Relaxed point defects in YTa2N4 (Cmcm)

Each is one defect in a periodic cell, named by the atoms that it adds and removes. Nearby atoms may have rearranged, and its site needn't be the most stable one. Unless it was free, the lattice is the bulk crystal's, which may come from another functional.

One interstitial H atom (HN40Ta20Y10), relaxed in r2SCAN with the lattice free:
71
Lattice="7.8098 -5.0902 0.0048 7.8098 5.0902 -0.0048 0 -0.0098 10.3123" pbc="T T T"
N 7.825 -5.059 0.004
N 3.11 0.031 -0.001
Ta 7.707 -1.251 0.642
Ta 11.038 -1.251 0.642
Ta 4.661 -1.307 0.675
Ta 6.274 3.783 0.67
Ta 9.372 3.796 0.683
N 6.234 -2.718 1.136
N 4.701 2.372 1.131
N 7.814 2.376 1.129
N 10.931 2.376 1.129
N 9.372 -2.68 1.22
H 9.372 -2.257 2.165
N 7.815 -0.583 2.549
N 10.929 -0.583 2.549
Y 9.372 1.187 2.54
Y 7.773 -3.947 2.577
N 1.563 -0.565 2.561
N 4.7 -0.569 2.562
N 14.045 -0.569 2.562
Y 3.162 1.143 2.572
Y 6.261 1.208 2.562
Y 12.484 1.208 2.562
N 6.247 -2.731 3.984
N 9.372 -2.736 3.977
N 4.688 2.359 3.98
N 7.816 2.365 3.975
N 10.929 2.365 3.975
Ta 4.684 -1.306 4.445
Ta 7.778 -1.296 4.448
Ta 10.967 -1.296 4.448
Ta 6.251 3.785 4.44
Ta 9.372 3.774 4.433
N 7.818 -5.083 5.139
N 3.117 0.007 5.134
N 6.254 0.006 5.133
N 9.372 -0.001 5.133
N 12.49 0.006 5.133
Ta 6.236 -3.785 5.835
Ta 9.372 -3.747 5.798
Ta 4.699 1.305 5.83
Ta 7.817 1.314 5.831
Ta 10.928 1.314 5.831
N 4.687 -2.353 6.292
N 7.818 -2.358 6.29
N 10.926 -2.358 6.29
N 6.248 2.737 6.287
N 9.372 2.734 6.288
Y 3.13 -1.189 7.709
Y 6.248 -1.192 7.711
Y 9.372 -1.17 7.719
Y 12.497 -1.192 7.711
N 1.563 0.586 7.734
N 4.686 0.579 7.714
N 7.805 0.574 7.707
N 10.94 0.574 7.707
N 14.059 0.579 7.714
Y 7.805 3.901 7.704
N 4.686 -2.345 9.135
N 6.249 2.745 9.13
N 9.372 2.735 9.123
N 7.837 -2.363 9.169
N 10.908 -2.363 9.169
Ta 9.372 -3.795 9.537
Ta 6.228 -3.79 9.607
Ta 4.707 1.3 9.602
Ta 7.832 1.327 9.573
Ta 10.913 1.327 9.573
N 6.239 0.013 10.274
N 9.372 -0.001 10.287
N 12.505 0.013 10.274

One interstitial Zn atom (N40Ta20Y10Zn), relaxed in r2SCAN with the lattice free:
71
Lattice="7.8576 -5.0969 0 7.8576 5.0969 0 0 0 10.3604" pbc="T T T"
N 3.137 0.03 0.019
N 6.301 -0.007 0.039
N 9.414 -0.005 0.005
N 12.575 -0.005 0.005
N 15.688 -0.007 0.039
Ta 4.665 -1.315 0.722
Ta 7.793 -1.306 0.702
Ta 10.995 -1.281 0.68
Ta 6.339 3.79 0.702
Ta 9.467 3.781 0.722
N 6.281 -2.744 1.161
N 9.405 -2.742 1.156
N 4.727 2.355 1.156
N 7.851 2.353 1.161
N 10.995 2.358 1.164
Y 7.835 -3.915 2.586
N 1.564 -0.566 2.586
N 4.711 -0.566 2.586
N 7.853 -0.579 2.586
N 10.995 -0.592 2.586
N 14.136 -0.579 2.586
Y 3.137 1.188 2.586
Y 6.297 1.182 2.586
Y 9.423 1.18 2.586
Y 12.567 1.18 2.586
N 6.281 -2.744 4.01
N 9.405 -2.742 4.015
N 4.727 2.355 4.015
N 7.851 2.353 4.01
N 10.995 2.358 4.007
Ta 4.665 -1.315 4.45
Ta 9.467 3.781 4.45
Ta 7.793 -1.306 4.469
Ta 10.995 -1.281 4.491
Ta 6.339 3.79 4.469
N 6.301 -0.007 5.133
N 15.688 -0.007 5.133
N 3.137 0.03 5.153
N 9.414 -0.005 5.166
N 12.575 -0.005 5.166
Ta 9.278 -3.804 5.732
Ta 4.854 1.293 5.732
Ta 6.228 -3.765 5.871
Ta 7.904 1.332 5.871
Ta 10.995 1.283 5.852
N 4.719 -2.364 6.321
N 7.834 -2.355 6.322
N 10.995 -2.282 6.305
N 6.298 2.741 6.322
N 9.413 2.733 6.321
Y 3.137 -1.312 7.766
Y 6.27 -1.2 7.766
Y 9.385 -1.111 7.766
Y 12.605 -1.111 7.766
N 1.525 0.537 7.766
N 4.749 0.537 7.766
N 7.836 0.588 7.766
N 10.995 0.61 7.766
N 14.154 0.588 7.766
Zn 3.137 1.563 7.766
Y 7.862 3.897 7.766
N 4.719 -2.364 9.21
N 7.834 -2.355 9.21
N 10.995 -2.282 9.226
N 6.298 2.741 9.21
N 9.413 2.733 9.21
Ta 6.228 -3.765 9.661
Ta 7.904 1.332 9.661
Ta 10.995 1.283 9.68
Ta 9.278 -3.804 9.8
Ta 4.854 1.293 9.8

One interstitial B atom (BN40Ta20Y10), relaxed in r2SCAN with the lattice free:
71
Lattice="7.8379 -5.0793 0 7.8379 5.0793 0 0 0 10.3273" pbc="T T T"
N 3.129 0.025 0.047
Ta 4.659 -1.314 0.716
Ta 7.777 -1.281 0.68
Ta 10.967 -1.271 0.687
Ta 6.32 3.799 0.68
Ta 9.437 3.765 0.716
N 9.413 -2.72 1.132
N 4.684 2.359 1.132
N 6.263 -2.735 1.157
N 7.834 2.345 1.157
N 10.967 2.35 1.164
Y 7.814 -3.877 2.577
N 1.544 -0.561 2.577
N 4.714 -0.561 2.577
N 7.83 -0.592 2.577
N 10.967 -0.645 2.577
N 14.104 -0.592 2.577
Y 3.129 1.171 2.577
Y 6.283 1.202 2.577
Y 9.395 1.18 2.577
Y 12.539 1.18 2.577
N 6.263 -2.735 3.998
N 9.413 -2.72 4.023
N 7.834 2.345 3.998
N 10.967 2.35 3.991
N 4.684 2.359 4.023
Ta 4.659 -1.314 4.439
Ta 9.437 3.765 4.439
Ta 7.777 -1.281 4.475
Ta 10.967 -1.271 4.468
Ta 6.32 3.799 4.475
N 3.129 0.025 5.107
N 6.266 -0.012 5.161
N 9.395 -0.031 5.178
N 12.539 -0.031 5.178
N 7.83 5.067 5.161
Ta 9.29 -3.78 5.724
Ta 4.806 1.299 5.724
Ta 10.967 1.268 5.843
Ta 6.228 -3.758 5.856
Ta 7.868 1.321 5.856
N 4.706 -2.354 6.315
N 7.813 -2.354 6.321
N 6.284 2.725 6.321
N 9.39 2.725 6.315
N 10.967 -2.462 6.46
Y 3.129 -1.288 7.741
Y 6.239 -1.186 7.741
Y 9.35 -1.134 7.741
Y 12.584 -1.134 7.741
N 7.787 0.575 7.741
N 10.967 0.584 7.741
N 14.148 0.575 7.741
N 1.814 0.739 7.741
N 4.445 0.739 7.741
B 3.129 1.649 7.741
Y 7.858 3.893 7.741
N 10.967 -2.462 9.023
N 4.706 -2.354 9.167
N 7.813 -2.354 9.162
N 6.284 2.725 9.162
N 9.39 2.725 9.167
Ta 6.228 -3.758 9.627
Ta 7.868 1.321 9.627
Ta 10.967 1.268 9.64
Ta 9.29 -3.78 9.758
Ta 4.806 1.299 9.758
N 6.266 -0.012 10.321
N 9.395 -0.031 10.305
N 12.539 -0.031 10.305
N 7.83 5.067 10.321

One interstitial Co atom (CoN40Ta20Y10), relaxed in r2SCAN with the lattice free:
71
Lattice="7.7855 -5.1047 0 7.7855 5.1047 0 0 0 10.3683" pbc="T T T"
N 0.022 -0.001 0.017
N 6.21 -0.001 0.017
N 9.36 0.007 0.001
N 12.444 0.007 0.001
N 3.116 0.021 0.1
Ta 10.902 -1.371 0.731
Ta 4.694 -1.322 0.712
Ta 7.771 -1.295 0.706
Ta 6.247 3.81 0.706
Ta 9.324 3.783 0.712
N 6.233 -2.747 1.154
N 9.348 -2.732 1.18
N 4.67 2.373 1.18
N 7.785 2.358 1.154
N 10.902 2.386 1.162
Y 7.789 -3.895 2.588
N 1.528 -0.6 2.588
N 4.704 -0.6 2.588
N 7.791 -0.572 2.588
N 10.902 -0.566 2.588
N 14.012 -0.572 2.588
Y 3.116 1.113 2.588
Y 6.229 1.21 2.588
Y 9.345 1.186 2.588
Y 12.459 1.186 2.588
N 6.233 -2.747 4.021
N 9.348 -2.732 3.995
N 4.67 2.373 3.995
N 7.785 2.358 4.021
N 10.902 2.386 4.014
Ta 10.902 -1.371 4.444
Ta 4.694 -1.322 4.463
Ta 7.771 -1.295 4.47
Ta 6.247 3.81 4.47
Ta 9.324 3.783 4.463
N 3.116 0.021 5.075
N 0.022 -0.001 5.158
N 6.21 -0.001 5.158
N 9.36 0.007 5.174
N 12.444 0.007 5.174
Ta 6.251 -3.819 5.859
Ta 9.32 -3.753 5.874
Ta 7.767 1.286 5.859
Ta 10.902 1.343 5.868
Ta 4.698 1.352 5.874
N 4.67 -2.392 6.317
N 7.818 -2.357 6.331
N 10.902 -2.287 6.312
N 6.2 2.748 6.331
N 9.348 2.713 6.317
Y 3.116 -1.248 7.772
Y 6.215 -1.235 7.772
Y 9.32 -1.089 7.772
Y 12.484 -1.089 7.772
N 1.548 0.438 7.772
N 4.684 0.438 7.772
N 7.752 0.602 7.772
N 10.902 0.631 7.772
N 14.051 0.602 7.772
Co 3.116 1.622 7.772
Y 7.803 3.87 7.772
N 4.67 -2.392 9.227
N 7.818 -2.357 9.212
N 10.902 -2.287 9.231
N 6.2 2.748 9.212
N 9.348 2.713 9.227
Ta 6.251 -3.819 9.685
Ta 9.32 -3.753 9.67
Ta 7.767 1.286 9.685
Ta 10.902 1.343 9.676
Ta 4.698 1.352 9.67

One interstitial Ag atom (AgN40Ta20Y10), relaxed in r2SCAN with the lattice free:
71
Lattice="7.8508 -5.1132 0 7.8508 5.1133 0 0 0 10.3983" pbc="T T T"
N 3.154 -0.062 0.013
N 6.265 -0.079 0.048
N 12.59 -0.079 0.048
N 9.427 -0.05 0.029
N 7.85 5.052 0.013
Ta 4.766 -1.396 0.703
Ta 7.899 -1.399 0.711
Ta 10.956 -1.399 0.711
Ta 6.238 3.717 0.703
Ta 9.427 3.732 0.694
N 6.28 -2.823 1.147
N 4.724 2.29 1.147
N 9.427 -2.815 1.156
N 7.834 2.281 1.156
N 11.021 2.281 1.156
Y 7.857 -4.003 2.58
N 4.711 -0.659 2.58
N 7.852 -0.658 2.58
N 11.002 -0.658 2.58
N 14.144 -0.659 2.58
N 1.577 -0.622 2.58
Y 3.147 1.11 2.58
Y 6.273 1.101 2.58
Y 9.427 1.093 2.58
Y 12.582 1.101 2.58
N 6.28 -2.823 4.013
N 9.427 -2.815 4.004
N 4.724 2.29 4.013
N 7.834 2.281 4.005
N 11.021 2.281 4.005
Ta 7.899 -1.399 4.449
Ta 10.956 -1.399 4.449
Ta 4.766 -1.396 4.458
Ta 6.238 3.717 4.458
Ta 9.427 3.732 4.466
N 3.154 -0.062 5.147
N 6.265 -0.079 5.113
N 12.59 -0.079 5.113
N 9.427 -0.05 5.132
N 7.85 5.052 5.147
Ta 7.703 1.221 5.758
Ta 11.151 1.221 5.758
Ta 6.341 -3.875 5.867
Ta 9.427 -3.892 5.856
Ta 4.663 1.238 5.867
N 7.853 -2.46 6.317
N 11.002 -2.46 6.317
N 4.714 -2.447 6.319
N 6.29 2.666 6.319
N 9.427 2.871 6.259
Y 9.427 -1.383 7.779
Y 6.275 -1.338 7.779
Y 12.58 -1.338 7.779
Y 3.171 -1.171 7.779
N 7.671 0.366 7.779
N 11.184 0.366 7.779
N 4.718 0.529 7.779
N 14.137 0.529 7.779
N 1.577 0.565 7.779
Ag 9.427 1.463 7.779
Y 7.833 3.942 7.779
N 7.853 -2.46 9.242
N 11.002 -2.46 9.242
N 4.714 -2.447 9.24
N 6.29 2.666 9.24
N 9.427 2.871 9.3
Ta 6.341 -3.875 9.692
Ta 9.427 -3.892 9.703
Ta 4.663 1.238 9.692
Ta 7.703 1.221 9.801
Ta 11.151 1.221 9.801

One interstitial O atom (N40OTa20Y10), relaxed in r2SCAN with the lattice free:
71
Lattice="7.798 -5.1191 0.0103 7.798 5.1191 -0.0103 0 -0.021 10.3692" pbc="T T T"
Ta 4.674 -1.281 0.636
Ta 6.233 3.838 0.626
Ta 9.353 3.811 0.667
Ta 7.761 -1.336 0.752
Ta 10.945 -1.336 0.752
N 6.301 -2.769 1.15
N 4.606 2.35 1.139
N 7.783 2.398 1.106
N 10.923 2.398 1.106
N 9.353 -2.347 1.227
O 1.555 0.612 1.183
Y 6.22 1.217 2.538
Y 12.486 1.217 2.538
N 4.663 -0.601 2.567
N 14.042 -0.601 2.567
N 7.777 -0.499 2.617
N 10.928 -0.499 2.617
Y 9.353 1.312 2.598
Y 7.806 -4.01 2.719
N 1.555 -0.998 2.732
Y 3.101 1.109 2.709
N 6.228 -2.727 4.019
N 9.353 -2.733 4.028
N 4.68 2.392 4.009
N 7.726 2.335 4.065
N 10.98 2.335 4.065
Ta 7.814 -1.294 4.444
Ta 10.892 -1.294 4.444
Ta 6.198 3.739 4.445
Ta 4.709 -1.38 4.456
Ta 9.353 3.804 4.562
N 3.131 0.002 5.171
N 6.221 -0.02 5.194
N 9.353 0 5.2
N 12.485 -0.02 5.194
N 15.575 0.002 5.171
Ta 6.251 -3.826 5.916
Ta 9.353 -3.781 5.95
Ta 4.657 1.293 5.906
Ta 7.78 1.325 5.906
Ta 10.925 1.325 5.906
N 4.673 -2.395 6.349
N 7.789 -2.384 6.339
N 10.917 -2.384 6.339
N 6.235 2.724 6.338
N 9.353 2.686 6.381
N 4.707 0.569 7.732
N 13.998 0.569 7.732
Y 3.129 -1.172 7.809
Y 6.242 -1.236 7.771
Y 9.353 -1.179 7.795
Y 12.463 -1.236 7.771
N 7.772 0.537 7.769
N 10.933 0.537 7.769
N 1.555 0.602 7.767
Y 7.779 3.947 7.799
N 4.707 -2.412 9.185
N 7.825 -2.422 9.234
N 10.88 -2.422 9.234
N 6.2 2.707 9.175
N 9.353 2.666 9.183
Ta 7.781 1.326 9.629
Ta 10.924 1.326 9.629
Ta 6.224 -3.847 9.671
Ta 9.353 -3.775 9.697
Ta 4.684 1.272 9.661
N 7.707 4.94 10.046
N 3.201 -0.179 10.056
N 9.353 0.033 10.308
N 6.258 -0.003 10.359
N 12.448 -0.003 10.359

One interstitial Cl atom (ClN40Ta20Y10), relaxed in r2SCAN with the lattice free:
71
Lattice="7.8018 -5.1238 -0.0132 7.8018 5.1238 0.0131 0 0.0265 10.5171" pbc="T T T"
Ta 10.946 -1.489 0.17
Ta 7.777 -1.473 0.717
Ta 4.648 -1.373 0.731
Ta 6.312 3.651 0.73
Ta 9.441 3.751 0.745
N 9.351 -2.873 1.032
N 4.739 2.251 1.045
N 6.3 -2.807 1.155
N 7.789 2.317 1.168
N 10.946 2.296 1.164
Cl 10.946 -0.964 2.38
Y 7.81 -4.003 2.638
N 7.888 -0.665 2.625
N 14.003 -0.665 2.625
N 1.563 -0.599 2.577
N 4.725 -0.599 2.577
Y 3.144 1.206 2.575
Y 9.387 1.257 2.642
Y 12.504 1.257 2.642
Y 6.279 1.121 2.651
N 10.946 2.7 3.96
N 6.239 -2.818 4.097
N 9.395 -2.795 4.124
N 4.694 2.329 4.138
N 7.85 2.306 4.11
N 10.946 0.479 4.158
Ta 4.688 -1.345 4.541
Ta 7.813 -1.367 4.56
Ta 6.276 3.757 4.573
Ta 9.401 3.779 4.555
Ta 10.946 -1.444 4.777
N 6.272 -0.042 5.226
N 7.817 5.082 5.239
N 3.144 -0.033 5.285
N 9.229 -0.249 5.641
N 12.662 -0.249 5.641
Ta 6.28 -3.908 5.949
Ta 10.946 1.302 5.907
Ta 9.325 -3.869 6
Ta 7.809 1.216 5.962
Ta 4.764 1.255 6.013
N 4.689 -2.455 6.366
N 7.797 -2.472 6.441
N 9.4 2.669 6.379
N 10.946 -2.5 6.493
N 6.292 2.652 6.454
Y 9.342 -1.207 7.811
Y 12.549 -1.207 7.811
Y 3.144 -1.27 7.878
Y 6.26 -1.318 7.866
N 1.566 0.462 7.863
N 4.721 0.462 7.862
N 7.764 0.535 7.916
N 14.127 0.535 7.916
N 10.946 0.572 7.863
Y 7.829 3.805 7.879
N 10.946 -2.563 9.154
N 7.811 -2.473 9.316
N 4.728 -2.439 9.327
N 6.279 2.651 9.329
N 9.362 2.685 9.34
Ta 6.189 -3.871 9.722
Ta 9.28 -3.925 9.746
Ta 10.946 1.222 9.673
Ta 7.9 1.253 9.735
Ta 4.809 1.199 9.759
N 9.373 -0.116 10.367
N 12.518 -0.116 10.367
N 3.144 -0.067 10.465
N 6.298 -0.087 10.483
N 7.792 5.037 10.496

One interstitial F atom (FN40Ta20Y10), relaxed in r2SCAN with the lattice free:
71
Lattice="7.7891 -5.1192 -0.0039 7.7891 5.1192 0.0039 0 0.0079 10.3852" pbc="T T T"
N 3.117 -0.028 0.025
N 6.254 -0.001 0.02
N 15.558 -0.001 0.02
Ta 10.906 -1.372 0.677
Ta 4.675 -1.344 0.714
Ta 7.816 -1.32 0.738
Ta 6.206 3.799 0.742
Ta 9.347 3.775 0.718
N 9.34 -2.761 1.151
N 6.237 -2.742 1.162
N 4.683 2.359 1.155
N 7.786 2.377 1.166
N 10.906 2.394 1.202
Y 7.797 -3.913 2.586
N 1.538 -0.565 2.594
N 4.695 -0.565 2.594
N 7.774 -0.583 2.565
N 10.906 -0.584 2.563
N 14.038 -0.583 2.565
Y 3.117 1.154 2.595
Y 6.225 1.206 2.59
Y 9.329 1.191 2.635
Y 12.483 1.191 2.635
N 6.265 -2.731 4.013
N 9.394 -2.718 4.034
N 4.629 2.401 4.038
N 7.757 2.388 4.017
N 10.906 2.438 4.023
Ta 10.906 -1.316 4.339
Ta 4.703 -1.32 4.458
Ta 7.785 -1.3 4.489
Ta 6.237 3.819 4.493
Ta 9.319 3.799 4.462
N 9.294 0.143 4.917
N 12.518 0.143 4.917
N 3.117 -0.015 5.142
N 6.223 -0.009 5.19
N 7.8 5.111 5.193
Ta 6.23 -3.843 5.838
Ta 7.793 1.277 5.842
Ta 10.906 1.372 5.844
Ta 9.354 -3.779 5.943
Ta 4.669 1.34 5.947
N 4.681 -2.377 6.31
N 7.867 -2.35 6.339
N 9.342 2.742 6.314
N 6.156 2.769 6.343
F 10.906 -0.628 6.383
N 10.906 -2.752 6.511
Y 6.241 -1.217 7.738
Y 7.782 3.902 7.742
Y 3.117 -1.312 7.817
N 1.543 0.497 7.821
N 4.691 0.497 7.821
N 7.805 0.588 7.763
N 14.007 0.588 7.763
Y 9.333 -1.163 7.937
Y 12.479 -1.163 7.937
N 10.906 0.961 7.907
N 7.781 -2.402 9.214
N 10.906 -2.386 9.237
N 6.241 2.718 9.218
N 4.743 -2.345 9.266
N 9.279 2.774 9.269
Ta 9.362 -3.859 9.653
Ta 6.26 -3.746 9.652
Ta 4.661 1.261 9.657
Ta 7.763 1.374 9.656
Ta 10.906 1.281 9.758
N 9.318 -0.022 10.354
N 12.494 -0.022 10.354

One interstitial C atom (CN40Ta20Y10), relaxed in r2SCAN with the lattice free:
71
Lattice="7.774 -5.104 -0.005 7.774 5.104 0.005 0 0.0102 10.3917" pbc="T T T"
Ta 7.859 -1.303 0.632
Ta 10.803 -1.303 0.632
Ta 4.664 -1.372 0.721
N 9.331 0.332 0.652
Ta 6.223 3.732 0.726
Ta 9.331 3.815 0.711
N 9.331 -2.779 1.12
N 6.213 -2.736 1.128
N 4.675 2.368 1.133
N 7.721 2.415 1.184
N 10.941 2.415 1.184
Y 7.769 -3.897 2.564
N 1.557 -0.561 2.586
N 4.667 -0.568 2.589
N 7.74 -0.642 2.634
N 10.921 -0.642 2.634
N 13.994 -0.568 2.589
Y 6.223 1.149 2.585
Y 12.438 1.149 2.585
Y 3.119 1.207 2.569
Y 9.331 1.198 2.707
N 6.199 -2.751 4.024
N 9.331 -2.761 4.035
N 4.688 2.353 4.029
N 7.761 2.396 4.022
N 10.901 2.396 4.022
Ta 4.662 -1.354 4.445
Ta 7.773 -1.317 4.44
Ta 10.888 -1.317 4.44
Ta 6.225 3.75 4.45
Ta 9.331 3.803 4.484
N 3.122 -0.01 5.182
N 6.223 -0.012 5.181
N 9.331 -0.01 5.181
N 12.438 -0.012 5.181
N 7.766 5.094 5.187
Ta 6.227 -3.785 5.918
Ta 9.331 -3.805 5.892
Ta 4.66 1.319 5.923
Ta 7.773 1.294 5.925
Ta 10.888 1.294 5.925
N 4.692 -2.375 6.334
N 7.768 -2.416 6.346
N 10.894 -2.416 6.346
N 6.195 2.729 6.339
N 9.331 2.739 6.33
Y 9.331 -1.199 7.697
N 7.727 0.629 7.73
N 10.935 0.629 7.73
Y 3.121 -1.237 7.8
Y 6.226 -1.176 7.771
Y 12.436 -1.176 7.771
N 1.557 0.526 7.782
N 4.666 0.539 7.772
N 13.995 0.539 7.772
Y 7.766 3.867 7.805
N 4.681 -2.396 9.223
N 7.725 -2.448 9.171
N 10.936 -2.448 9.171
N 6.206 2.708 9.228
N 9.331 2.747 9.259
Ta 9.331 -3.847 9.647
Ta 6.229 -3.746 9.642
Ta 4.659 1.358 9.647
Ta 7.852 1.272 9.737
Ta 10.809 1.272 9.737
C 9.331 -0.31 9.796
N 3.156 -0.009 10.377
N 6.248 -0.006 10.388
N 12.413 -0.006 10.388
N 15.506 -0.009 10.377
